Relaxed structures from a DFT study of an O vacancy near the interface of amorphous Al2O3 on β-Ga2O3(-201)

They can include metastable forms and reference structures, such as a clean host or a free molecule. Learned potentials proposed many of the starting structures, and made any amorphous part.

A reaction's end (Al48Ga60H2O161), relaxed in r2SCAN:
271
Lattice="10.5862 0 0 0.3246 10.5813 0 0 0 25.3893" pbc="T T T"
Al 0.473 9.915 0.041
Ga 5.972 8.672 0.127
Ga 3.681 6.65 0.218
Ga 7.841 0.131 0.439
Ga 9.885 2.245 0.356
Ga 1.695 4.227 0.445
O 3.384 4.846 0.825
O 5.451 6.933 0.79
O 7.606 9.065 1.044
O 0.99 2.664 1.093
O 0.402 5.505 1.079
O 4.765 9.941 1.11
O 9.6 0.46 1.193
O 3.885 1.901 1.238
O 6.21 4.005 1.157
O 8.392 6.124 1.167
O 6.654 1.421 1.268
O 2.616 7.681 1.291
O 10.496 8.48 1.32
O 1.856 10.418 1.32
O 8.822 3.377 1.418
Ga 6.463 5.875 2.023
Ga 4.346 3.752 2.088
Ga 2.084 1.592 2.234
Ga 8.697 8.013 2.19
Ga 3.219 9.264 2.172
Ga 1.046 7.175 2.251
Ga 5.073 0.782 2.421
Ga 7.275 2.89 2.482
Ga 9.389 4.937 2.483
Ga 10.85 10.102 2.64
O 4.946 5.299 3.131
O 2.772 3.2 3.168
O 7.128 7.349 3.162
O 3.323 0.378 3.301
O 5.509 2.518 3.335
O 9.9 6.707 3.264
O 7.67 4.631 3.359
O 2.08 6.021 3.431
O 4.295 8.179 3.421
O 1.497 8.824 3.414
O 0.637 1.069 3.495
O 9.264 9.436 3.462
O 6.461 10.247 3.512
O 8.331 1.756 3.6
O 10.53 3.921 3.575
Ga 3.792 6.487 3.959
Ga 5.994 8.526 4.018
Ga 1.668 4.348 4.074
Ga 7.799 0.093 4.159
Ga 10.015 2.256 4.151
Ga 9.757 6.886 5.134
Ga 3.196 0.526 5.156
Ga 5.381 2.651 5.193
Ga 7.562 4.772 5.207
Ga 1.386 8.957 5.254
O 4.899 0.962 5.717
O 7.078 3.084 5.75
O 9.268 5.21 5.727
O 0.854 7.28 5.742
O 3.073 9.436 5.752
O 4.226 3.848 5.936
O 1.498 4.491 5.937
O 6.411 5.967 5.942
O 3.671 6.608 5.865
O 8.61 8.06 5.948
O 5.867 8.711 5.899
O 7.69 0.262 5.997
O 2.066 1.723 5.962
O 9.874 2.394 5.997
O 10.795 10.172 5.977
Ga 4.857 5.386 6.943
Ga 4.106 8.354 6.939
Ga 0.506 1.141 6.984
Ga 8.11 2.033 7.013
Ga 2.685 3.258 6.975
Ga 10.293 4.148 6.984
Ga 1.906 6.236 6.955
Ga 7.057 7.493 6.96
Ga 9.236 9.595 6.987
Ga 6.26 10.487 6.972
O 9.32 0.784 8.003
O 6.552 1.448 8.005
O 0.923 2.907 7.989
O 8.736 3.577 8.014
O 3.113 5.03 7.985
O 0.354 5.664 8.004
O 5.283 7.128 7.974
O 2.533 7.785 7.955
O 7.464 9.234 7.988
O 4.722 9.894 7.978
O 1.546 0.07 8.208
O 3.731 2.198 8.204
O 5.898 4.325 8.208
O 8.088 6.427 8.213
O 10.276 8.53 8.212
Ga 3.244 0.512 8.751
Ga 5.412 2.651 8.791
Ga 7.581 4.765 8.805
Ga 9.782 6.856 8.785
Ga 1.387 8.967 8.766
Ga 0.788 3.061 9.845
Ga 5.175 7.264 9.839
Ga 7.349 9.381 9.849
Ga 9.195 0.928 9.859
Ga 2.986 5.17 9.854
O 0.308 1.373 10.398
O 2.49 3.487 10.395
O 4.676 5.6 10.436
O 6.864 7.701 10.418
O 9.041 9.823 10.409
O 5.867 0.014 10.598
O 3.121 0.65 10.607
O 8.035 2.133 10.622
O 10.213 4.257 10.617
O 1.827 6.364 10.643
O 9.666 7.012 10.649
O 4.01 8.456 10.606
O 1.254 9.11 10.623
O 5.299 2.789 10.653
O 7.468 4.906 10.671
Ga 1.353 0.295 11.614
Ga 6.487 1.546 11.648
Ga 3.537 2.427 11.64
Ga 2.454 7.895 11.647
Ga 4.645 10.005 11.607
Ga 8.664 3.673 11.653
Ga 5.704 4.541 11.72
Ga 0.259 5.789 11.662
Ga 7.889 6.652 11.697
Ga 10.082 8.758 11.658
O 1.995 1.823 12.618
O 2.873 9.624 12.649
O 10.706 10.307 12.628
O 4.722 1.179 12.689
O 6.936 3.304 12.749
O 4.121 3.973 12.657
O 9.121 5.442 12.744
O 6.325 6.089 12.704
O 8.529 8.19 12.668
O 7.534 0.463 12.831
O 9.723 2.598 12.816
O 1.3 4.714 12.835
O 0.678 7.565 12.775
O 5.69 8.942 12.822
O 3.457 6.872 12.936
Ga 0.836 3.026 13.346
Ga 9.225 0.927 13.363
Ga 2.968 5.175 13.448
Ga 5.155 7.304 13.437
Ga 7.373 9.376 13.416
Al 2.776 9.743 14.417
Al 4.636 1.211 14.489
Al 6.906 3.351 14.571
Al 9.143 5.529 14.556
Al 0.543 7.683 14.588
O 4.433 10.15 14.92
O 6.273 1.722 14.953
O 8.583 3.902 15.026
O 1.288 0.271 15.109
O 10.764 6.015 15.101
O 9.073 1.068 15.211
O 0.77 2.958 15.176
O 5.66 4.516 15.177
O 2.144 8.258 15.153
O 3.513 2.321 15.333
O 2.882 5.08 15.258
O 7.995 6.688 15.285
O 5.325 7.39 15.29
O 7.278 9.494 15.267
O 9.959 8.798 15.41
Al 6.4 6.06 15.857
Al 1.855 1.727 15.994
Al 7.216 0.674 16.138
Al 9.72 2.818 16.117
Al 4.045 3.905 16.085
Al 5.535 9.054 16.159
Al 10.487 10.409 16.177
Al 1.361 5.188 16.439
Al 8.43 8.243 16.376
O 5.599 0.124 17.031
Al 2.313 8.333 16.961
O 0.178 1.417 17.071
O 10.494 4.203 17.166
O 1.482 6.807 17.34
O 6.751 8.128 17.34
O 3.93 9.047 17.254
O 8.702 10.379 17.29
O 2.628 4.188 17.417
O 6.843 5.327 17.373
O 1.027 9.5 17.439
O 2.624 1.05 17.538
O 5.053 3.52 17.639
O 9.284 7.202 17.691
Al 4.082 0.135 17.918
Al 6.951 3.404 17.91
H 8.935 2.313 18.151
Al 1.102 0.454 18.276
Al 8.14 5.979 18.341
Al 3.786 4.116 18.714
Al 0.305 7.395 18.699
H 9.325 2.099 18.77
Al 7.781 0.49 18.91
Al 10.173 4.1 18.9
O 8.423 4.334 18.948
O 6.657 1.913 19.098
Al 6.599 8.269 19.116
O 10.711 5.731 19.554
O 2.093 7.901 19.624
O 4.384 0.439 19.662
O 4.158 5.552 19.664
O 7.453 6.819 19.73
O 4.899 8.339 19.708
O 7.514 9.604 19.759
O 1.145 0.169 19.946
O 0.446 2.88 19.877
O 10.289 8.559 19.933
O 9.11 0.607 20.02
O 3.483 2.929 19.991
Al 3.595 7.168 20.12
Al 5.245 2.068 20.251
Al 1.936 3.057 20.819
Al 4.415 9.711 20.8
Al 1.228 9.084 20.852
Al 9.056 9.549 20.918
Al 10.541 1.239 20.951
O 5.817 3.702 20.966
Al 5.026 5.28 21.334
Al 0.327 5.795 21.303
Al 7.981 6.461 21.39
O 1.668 4.64 21.679
O 9.241 5.206 21.835
O 4.088 6.847 21.803
O 2.914 9.419 21.765
O 8.652 7.987 21.942
O 5.436 1.453 21.953
O 1.575 1.806 21.959
O 0.909 7.298 22.004
O 10.632 10.195 21.966
O 6.405 6.213 22.083
O 5.54 9.298 22.09
O 9.501 2.176 22.265
O 8.154 10.485 22.373
Al 6.162 0.044 22.757
Al 5.614 3.113 22.755
O 4.292 4.386 22.764
Al 5.484 7.621 22.83
Al 8.897 3.712 22.906
Al 9.271 0.613 23.245
Al 2.653 4.739 23.176
O 7.198 3.677 23.493
Al 3.103 9.39 23.557
Al 1.741 1.701 23.686
Al 0.979 7.349 23.737
Al 8.625 8.275 23.688
O 6.916 7.944 24
O 3.056 0.511 24.103
O 2.066 3.387 24.159
O 2.194 6.11 24.223
O 9.868 7.021 24.249
O 4.266 8.136 24.192
O 1.533 8.927 24.273
O 0.245 1.008 24.376
O 5.272 2.393 24.401
O 9.758 4.126 24.418
O 9.426 9.7 24.433
O 6.189 10.477 24.509
O 8.264 1.649 24.691
Al 4.487 0.953 25.15
Al 6.818 2.858 25.148
Al 9.586 5.639 25.304

A reaction's end (Al48Ga60H2O161), relaxed in r2SCAN:
271
Lattice="10.5862 0 0 0.3246 10.5813 0 0 0 25.3893" pbc="T T T"
Al 0.451 9.964 0.027
Ga 5.959 8.701 0.129
Ga 3.671 6.672 0.218
Ga 9.871 2.273 0.344
Ga 7.819 0.163 0.413
Ga 1.684 4.245 0.461
O 3.372 4.869 0.828
O 5.44 6.955 0.782
O 7.6 9.094 1.035
O 0.975 2.682 1.096
O 0.392 5.529 1.078
O 4.759 9.964 1.107
O 9.585 0.484 1.177
O 3.878 1.925 1.244
O 6.202 4.034 1.166
O 8.382 6.147 1.166
O 6.646 1.446 1.268
O 2.603 7.705 1.286
O 10.482 8.506 1.311
O 1.843 10.443 1.317
O 8.806 3.399 1.409
Ga 6.45 5.894 2.018
Ga 4.338 3.77 2.091
Ga 2.073 1.608 2.236
Ga 1.034 7.196 2.248
Ga 8.685 8.036 2.183
Ga 3.21 9.284 2.168
Ga 5.069 0.797 2.419
Ga 7.268 2.904 2.486
Ga 9.378 4.954 2.481
Ga 10.838 10.118 2.63
O 4.938 5.316 3.13
O 2.761 3.216 3.165
O 7.117 7.367 3.151
O 3.316 0.389 3.3
O 5.504 2.528 3.34
O 9.892 6.72 3.262
O 7.667 4.639 3.365
O 2.071 6.034 3.428
O 4.285 8.191 3.418
O 1.486 8.837 3.409
O 0.626 1.08 3.492
O 9.256 9.452 3.456
O 6.453 10.258 3.513
O 8.326 1.768 3.601
O 10.52 3.932 3.571
Ga 3.783 6.498 3.959
Ga 5.985 8.537 4.017
Ga 1.658 4.361 4.074
Ga 7.793 0.104 4.159
Ga 10.009 2.267 4.154
Ga 9.759 6.873 5.135
Ga 3.2 0.512 5.159
Ga 5.386 2.637 5.2
Ga 7.567 4.757 5.215
Ga 1.386 8.946 5.251
O 4.903 0.947 5.721
O 9.273 5.196 5.731
O 0.857 7.267 5.74
O 7.083 3.069 5.758
O 3.075 9.421 5.751
O 4.23 3.83 5.941
O 1.501 4.476 5.938
O 6.413 5.95 5.945
O 3.671 6.594 5.866
O 8.611 8.045 5.949
O 5.867 8.699 5.901
O 7.693 0.25 6.001
O 2.07 1.705 5.967
O 9.879 2.38 6.003
O 10.799 10.158 5.984
Ga 4.86 5.367 6.945
Ga 4.105 8.338 6.943
Ga 0.512 1.123 6.989
Ga 8.114 2.013 7.023
Ga 2.69 3.238 6.977
Ga 10.297 4.129 6.991
Ga 1.907 6.219 6.958
Ga 7.058 7.474 6.96
Ga 9.239 9.577 6.988
Ga 6.262 10.47 6.978
O 9.326 0.762 8.011
O 6.556 1.426 8.014
O 0.931 2.885 7.997
O 8.742 3.556 8.019
O 3.117 5.004 7.986
O 0.358 5.644 8.002
O 5.283 7.105 7.974
O 2.533 7.767 7.953
O 7.465 9.212 7.991
O 4.725 9.875 7.983
O 1.554 0.051 8.217
O 3.736 2.175 8.211
O 5.901 4.301 8.214
O 8.089 6.402 8.212
O 10.277 8.508 8.213
Ga 3.251 0.491 8.767
Ga 5.416 2.628 8.801
Ga 7.585 4.74 8.81
Ga 9.784 6.832 8.782
Ga 1.389 8.947 8.768
Ga 5.179 7.22 9.842
Ga 9.208 0.883 9.871
Ga 0.81 3.011 9.857
Ga 3.002 5.114 9.856
Ga 7.355 9.334 9.853
O 0.324 1.325 10.409
O 2.512 3.433 10.412
O 4.691 5.551 10.438
O 6.871 7.651 10.415
O 9.047 9.778 10.413
O 3.142 0.618 10.63
O 8.05 2.082 10.642
O 10.228 4.196 10.631
O 1.837 6.306 10.628
O 9.674 6.955 10.645
O 4.006 8.414 10.591
O 1.258 9.071 10.626
O 6.201 10.541 10.622
O 5.314 2.742 10.666
O 7.485 4.851 10.679
Ga 1.354 0.252 11.636
Ga 2.462 7.838 11.631
Ga 4.644 9.95 11.615
Ga 6.5 1.494 11.664
Ga 3.556 2.374 11.676
Ga 8.686 3.614 11.673
Ga 5.718 4.488 11.722
Ga 0.276 5.73 11.656
Ga 7.903 6.589 11.694
Ga 10.09 8.71 11.66
O 2.008 1.773 12.649
O 8.533 8.131 12.645
O 2.881 9.581 12.649
O 10.702 10.261 12.639
O 4.766 1.145 12.741
O 4.148 3.922 12.677
O 6.342 6.028 12.703
O 0.709 7.488 12.732
O 9.735 2.527 12.845
O 6.948 3.244 12.766
O 1.315 4.646 12.837
O 9.139 5.379 12.757
O 5.67 8.863 12.808
O 7.532 0.411 12.858
O 3.465 6.807 12.917
Ga 9.221 0.864 13.417
Ga 0.841 2.971 13.382
Ga 5.16 7.221 13.448
Ga 7.357 9.305 13.372
Ga 2.98 5.117 13.452
Al 2.796 9.714 14.416
Al 0.61 7.584 14.534
Al 4.719 1.167 14.551
Al 6.935 3.305 14.574
Al 9.171 5.456 14.575
O 4.449 10.114 14.939
O 8.614 3.822 15.039
O 1.302 0.224 15.134
O 6.348 1.69 15.113
O 0.229 5.929 15.087
O 2.192 8.197 15.117
O 0.798 2.9 15.223
O 5.733 4.477 15.25
O 7.204 9.381 15.205
O 9.035 0.984 15.261
O 2.924 5.03 15.261
O 8.04 6.613 15.322
O 5.312 7.297 15.294
O 10.03 8.681 15.274
O 3.575 2.278 15.379
Al 1.904 1.671 15.989
Al 6.449 6.056 15.954
Al 4.1 3.88 16.114
Al 7.269 0.37 16.155
Al 9.768 2.8 16.209
Al 5.52 8.948 16.156
Al 10.44 10.267 16.182
Al 1.403 5.156 16.448
Al 8.541 8.184 16.384
Al 2.326 8.279 16.917
O 0.059 1.358 17.134
O 8.831 9.866 17.107
O 5.932 10.536 17.089
H 8.222 3.008 17.152
O 10.539 4.201 17.205
O 3.92 8.972 17.247
O 1.532 6.764 17.347
O 6.735 7.978 17.314
H 7.637 1.335 17.385
O 2.667 4.162 17.423
O 1.033 9.417 17.437
O 2.592 0.979 17.536
O 6.914 5.304 17.474
O 5.105 3.566 17.704
O 9.367 7.134 17.693
Al 4.062 0.057 17.928
Al 6.965 3.576 18.205
Al 1.044 0.401 18.264
Al 8.207 6.017 18.41
Al 3.797 4.157 18.736
Al 0.356 7.442 18.697
Al 7.687 0.607 18.844
Al 10.221 4.164 18.934
O 8.477 4.377 19.108
Al 6.595 8.305 19.071
O 6.622 2.054 19.215
O 10.758 5.776 19.578
O 2.077 7.936 19.636
O 4.361 0.48 19.659
O 4.152 5.606 19.669
O 7.473 6.891 19.745
O 4.897 8.398 19.697
O 7.493 9.679 19.677
O 1.131 0.193 19.941
O 9.099 0.712 19.857
O 0.438 2.906 19.87
O 10.275 8.602 19.921
O 3.462 2.98 20.013
Al 3.591 7.223 20.109
Al 5.173 2.127 20.286
Al 1.911 3.098 20.832
Al 9.029 9.635 20.845
Al 4.4 9.76 20.806
Al 10.492 1.306 20.875
Al 1.203 9.132 20.857
O 5.781 3.78 20.986
Al 0.326 5.857 21.324
Al 5.004 5.353 21.358
Al 7.977 6.539 21.408
O 1.65 4.682 21.699
O 4.08 6.919 21.796
O 2.897 9.469 21.77
O 9.237 5.288 21.86
O 8.629 8.079 21.935
O 10.572 10.277 21.905
O 5.371 1.522 21.978
O 1.559 1.841 21.956
O 0.896 7.365 22.017
O 6.396 6.278 22.086
O 5.531 9.359 22.09
O 9.478 2.243 22.227
O 7.797 0.018 22.3
Al 6.144 0.116 22.748
Al 5.594 3.183 22.774
O 4.28 4.464 22.797
Al 5.475 7.684 22.831
Al 8.884 3.771 22.895
Al 9.243 0.676 23.203
Al 2.632 4.776 23.195
O 7.187 3.736 23.497
Al 3.094 9.436 23.56
Al 1.726 1.737 23.677
Al 0.97 7.398 23.749
Al 8.616 8.313 23.685
O 6.907 7.991 24
O 3.048 0.556 24.107
O 2.053 3.419 24.168
O 2.183 6.158 24.228
O 4.259 8.186 24.193
O 9.856 7.064 24.252
O 1.516 8.982 24.267
O 0.224 1.05 24.357
O 5.265 2.45 24.415
O 9.749 4.163 24.413
O 9.399 9.755 24.396
O 6.194 10.529 24.505
O 8.248 1.694 24.678
Al 4.484 1 25.146
Al 6.819 2.906 25.149
Al 9.578 5.673 25.302

A reaction's end (Al48Ga60H2O161), relaxed in r2SCAN:
271
Lattice="10.5862 0 0 0.3246 10.5813 0 0 0 25.3893" pbc="T T T"
Al 0.465 9.917 0.04
Ga 5.961 8.676 0.117
Ga 3.687 6.642 0.237
Ga 7.838 0.14 0.444
Ga 9.884 2.237 0.371
Ga 1.714 4.225 0.43
O 3.409 4.834 0.776
O 5.458 6.933 0.75
O 1.01 2.648 1.027
O 0.434 5.512 1.028
O 7.616 9.053 0.985
O 8.402 6.124 1.144
O 4.766 9.951 1.071
O 9.595 0.465 1.171
O 6.201 4.015 1.173
O 2.603 7.696 1.248
O 6.663 1.432 1.257
O 3.874 1.889 1.253
O 10.493 8.491 1.288
O 1.851 10.421 1.295
O 8.77 3.376 1.356
Ga 6.45 5.88 2.026
Ga 4.34 3.758 2.105
Ga 2.082 1.595 2.236
Ga 1.046 7.177 2.24
Ga 8.694 8.014 2.185
Ga 3.206 9.262 2.178
Ga 5.06 0.788 2.455
Ga 7.27 2.893 2.528
Ga 9.369 4.944 2.48
Ga 10.849 10.103 2.64
O 2.754 3.214 3.137
O 4.936 5.309 3.114
O 7.122 7.354 3.129
O 9.905 6.707 3.241
O 3.318 0.363 3.297
O 5.506 2.513 3.342
O 7.67 4.628 3.36
O 2.084 6.022 3.405
O 4.297 8.172 3.393
O 1.502 8.822 3.396
O 9.258 9.439 3.433
O 0.633 1.076 3.468
O 10.528 3.908 3.526
O 6.471 10.234 3.486
O 8.344 1.746 3.588
Ga 3.789 6.488 3.978
Ga 5.992 8.517 4.027
Ga 1.658 4.358 4.074
Ga 7.8 0.086 4.171
Ga 10.021 2.257 4.168
Ga 9.765 6.873 5.13
Ga 3.205 0.508 5.167
Ga 5.388 2.637 5.216
Ga 7.572 4.759 5.223
Ga 1.395 8.941 5.25
O 4.912 0.94 5.72
O 9.284 5.192 5.724
O 0.863 7.265 5.739
O 7.092 3.066 5.757
O 3.081 9.416 5.755
O 4.23 3.837 5.937
O 1.496 4.48 5.936
O 6.415 5.956 5.942
O 3.673 6.6 5.876
O 8.617 8.048 5.945
O 5.871 8.702 5.906
O 7.698 0.251 6.007
O 2.071 1.708 5.962
O 9.881 2.382 6.008
O 10.804 10.159 5.974
Ga 4.863 5.372 6.946
Ga 0.519 1.123 6.986
Ga 8.118 2.016 7.031
Ga 2.691 3.244 6.971
Ga 10.302 4.135 6.997
Ga 1.911 6.224 6.966
Ga 7.065 7.477 6.957
Ga 4.112 8.34 6.955
Ga 9.248 9.575 6.985
Ga 6.268 10.47 6.987
O 9.335 0.761 8.016
O 6.564 1.427 8.035
O 0.937 2.888 7.998
O 8.75 3.556 8.04
O 3.12 5.009 7.993
O 0.365 5.647 8.023
O 5.296 7.109 7.985
O 2.543 7.766 7.975
O 7.477 9.214 8
O 4.735 9.875 8.003
O 1.547 0.066 8.24
O 3.729 2.192 8.228
O 5.895 4.317 8.232
O 8.085 6.42 8.238
O 10.271 8.524 8.245
Ga 3.255 0.498 8.762
Ga 5.417 2.637 8.801
Ga 7.586 4.749 8.812
Ga 9.788 6.837 8.795
Ga 1.395 8.951 8.771
Ga 0.813 3.036 9.843
Ga 5.196 7.232 9.841
Ga 7.369 9.346 9.849
Ga 9.219 0.896 9.861
Ga 3.002 5.142 9.853
O 0.317 1.363 10.458
O 2.501 3.47 10.454
O 4.682 5.581 10.485
O 6.871 7.682 10.479
O 9.04 9.81 10.479
O 3.155 0.631 10.641
O 4.035 8.423 10.635
O 1.267 9.089 10.648
O 8.074 2.083 10.694
O 5.316 2.761 10.688
O 10.247 4.227 10.657
O 7.478 4.87 10.704
O 1.848 6.336 10.669
O 9.668 6.977 10.682
O 6.231 10.549 10.672
Ga 1.379 0.261 11.616
Ga 2.48 7.863 11.642
Ga 4.662 9.963 11.614
Ga 6.508 1.514 11.666
Ga 3.569 2.398 11.661
Ga 8.696 3.647 11.652
Ga 5.714 4.51 11.728
Ga 0.287 5.764 11.664
Ga 7.908 6.607 11.714
Ga 10.105 8.725 11.665
O 2.044 1.769 12.674
O 4.152 3.937 12.727
O 8.568 8.129 12.736
O 2.892 9.599 12.668
O 10.736 10.268 12.687
O 4.771 1.165 12.76
O 6.943 3.255 12.793
O 9.117 5.377 12.798
O 6.354 6.033 12.767
O 0.683 7.53 12.786
O 9.742 2.622 12.888
O 1.315 4.722 12.891
O 5.679 8.914 12.889
O 7.522 0.469 12.957
O 3.458 6.869 12.989
Ga 9.254 0.923 13.342
Ga 0.892 3.008 13.306
Ga 7.386 9.334 13.367
Ga 2.996 5.162 13.47
Ga 5.174 7.249 13.452
Al 2.778 9.725 14.414
Al 4.655 1.185 14.528
Al 6.898 3.311 14.56
Al 9.128 5.432 14.582
Al 0.507 7.659 14.563
O 4.43 10.118 14.969
O 10.729 5.997 15.127
O 1.336 0.28 15.165
O 9.232 1.116 15.198
O 6.304 1.711 15.159
O 0.894 2.994 15.174
O 8.546 3.813 15.169
O 2.088 8.263 15.161
O 5.69 4.445 15.274
O 2.916 5.097 15.306
O 5.293 7.297 15.344
O 7.262 9.368 15.273
O 3.571 2.296 15.402
O 7.966 6.555 15.364
O 9.928 8.793 15.431
Al 1.928 1.748 16.039
Al 9.898 2.776 16.026
Al 6.358 5.985 15.957
Al 7.006 0.383 16.132
Al 4.043 3.9 16.116
Al 10.59 10.431 16.073
Al 5.437 8.93 16.188
Al 8.414 8.097 16.299
Al 1.337 5.174 16.417
Al 2.243 8.311 16.955
O 0.175 1.466 17.103
O 5.835 10.578 17.074
O 10.437 4.203 17.151
O 8.239 0.117 17.326
H 8.472 2.125 17.274
H 8.406 2.879 17.326
O 3.862 8.969 17.276
O 2.498 4.086 17.407
O 1.449 6.784 17.357
O 6.756 8.096 17.354
O 0.972 9.512 17.432
O 2.599 1.009 17.581
O 6.763 5.368 17.566
O 4.953 3.618 17.722
O 9.287 7.208 17.676
Al 4.004 0.041 17.953
Al 1.037 0.463 18.293
Al 8.19 6.01 18.381
Al 6.581 3.821 18.665
Al 3.616 4.15 18.73
Al 0.29 7.445 18.709
Al 10.184 4.129 18.892
Al 7.696 0.564 18.961
O 6.576 1.97 19.026
O 8.415 4.304 18.98
Al 6.594 8.289 19.123
O 3.943 5.633 19.602
O 10.651 5.767 19.551
O 2.016 7.978 19.591
O 4.345 0.456 19.675
O 4.871 8.37 19.691
O 7.484 6.858 19.75
O 7.475 9.65 19.765
O 0.406 2.899 19.855
O 10.225 8.611 19.918
O 1.107 0.197 19.958
O 9.08 0.728 19.952
O 3.407 2.942 20.011
Al 3.502 7.245 20.105
Al 5.114 2.103 20.179
O 5.812 3.96 20.319
Al 1.866 3.07 20.842
Al 4.38 9.722 20.806
Al 10.483 1.286 20.937
Al 1.165 9.129 20.864
Al 9.019 9.613 20.925
Al 5.005 5.361 21.183
Al 0.29 5.823 21.31
Al 7.973 6.524 21.428
O 1.639 4.67 21.657
O 9.205 5.243 21.829
O 4.074 6.879 21.755
O 2.884 9.425 21.751
O 5.478 1.658 21.896
O 10.573 10.238 21.93
O 1.524 1.817 21.963
O 6.367 6.231 22.033
O 0.884 7.335 21.974
O 8.627 8.053 21.961
O 5.537 9.378 22.062
O 9.471 2.221 22.242
O 7.799 0.014 22.31
O 4.316 4.322 22.526
Al 6.146 0.141 22.728
Al 5.47 7.668 22.818
Al 8.872 3.739 22.911
Al 5.557 3.118 22.951
Al 2.69 4.76 23.117
Al 9.239 0.66 23.251
O 7.155 3.703 23.466
Al 3.089 9.416 23.559
Al 1.729 1.723 23.695
Al 0.992 7.359 23.721
Al 8.62 8.276 23.726
O 6.899 7.951 23.967
O 3.059 0.539 24.077
O 2.132 3.409 24.108
O 2.245 6.137 24.141
O 4.269 8.182 24.146
O 9.877 7.028 24.225
O 1.514 8.95 24.237
O 0.228 1.023 24.348
O 9.752 4.155 24.382
O 9.406 9.728 24.396
O 5.259 2.409 24.498
O 6.18 10.519 24.461
O 8.253 1.664 24.661
Al 4.471 0.915 25.199
Al 6.853 2.85 25.247
Al 9.603 5.648 25.298
